Relaxed structures: P-3m1 CaO2H2(0001) on Fm-3m ZrO2(111)

1 cell of CaO2H2(0001) on 1 of ZrO2(111), with [2-1-10] along [10-1]; the film is strained by +0.6% and +0.6% in the plane and −0.3% along its normal. The learned potential PET-MAD placed the film on the substrate, for up to three pairs of terminations. DFT then relaxed up to 6 Å on each side of the interface, with the rest of the substrate held and the rest of the film rigid, and the same atoms of each slab alone.

The interface (4 Ca, 8 H, 22 O and 7 Zr atoms), relaxed in r2SCAN+rVV10:
41
Lattice="3.5926 0 0 -1.7963 3.1113 0 0 0 51.84" pbc="T T F"
O 0.003 2.074 6.718
Zr 1.795 3.103 7.512
O 1.798 1.035 8.252
O 1.797 3.109 9.659
Zr 1.792 1.035 10.405
O 0.001 2.072 11.134
O 1.796 1.037 12.604
Zr 0 2.074 13.337
O 0 0 14.071
O 0 2.074 15.537
Zr 0 0 16.271
O 1.796 1.037 17.004
O 0 0 18.471
Zr 1.796 1.037 19.204
O 0 2.074 19.937
O 1.796 1.037 21.41
Zr 0 2.072 22.143
O 0 0.001 22.882
O 0 2.066 24.304
Zr 0 0.051 25.04
O 1.796 0.997 25.765
H 1.796 1.927 27.012
O 1.796 2.7 27.63
Ca 1.795 0.482 28.796
O -0.001 1.535 29.923
H -0.001 1.534 30.887
H 1.792 2.565 31.422
O 1.792 2.565 32.386
Ca 1.791 0.491 33.526
O -0.005 1.528 34.665
H -0.005 1.528 35.632
H 1.791 2.565 36.132
O 1.792 2.565 37.099
Ca 1.791 0.491 38.239
O -0.005 1.528 39.379
H -0.007 1.527 40.34
H 1.792 2.552 40.917
O 1.798 2.556 41.879
Ca 1.797 0.481 43.021
O 0 1.518 44.146
H 0.004 1.515 45.104

The strained slab of P-3m1 CaO2H2(0001) alone (4 Ca, 8 H and 8 O atoms), relaxed in r2SCAN+rVV10:
20
Lattice="3.5926 0 0 -1.7963 3.1113 0 0 0 32" pbc="T T F"
H 1.791 2.559 6.809
O 1.79 2.564 7.767
Ca 1.79 0.489 8.894
O -0.007 1.526 10.03
H -0.005 1.522 10.993
H 1.792 2.558 11.54
O 1.789 2.558 12.503
Ca 1.789 0.483 13.643
O -0.007 1.52 14.783
H -0.007 1.52 15.75
H 1.789 2.557 16.249
O 1.789 2.558 17.216
Ca 1.789 0.483 18.356
O -0.007 1.52 19.496
H -0.009 1.52 20.458
H 1.789 2.545 21.035
O 1.795 2.548 21.996
Ca 1.795 0.473 23.138
O -0.002 1.511 24.264
H 0.001 1.508 25.221
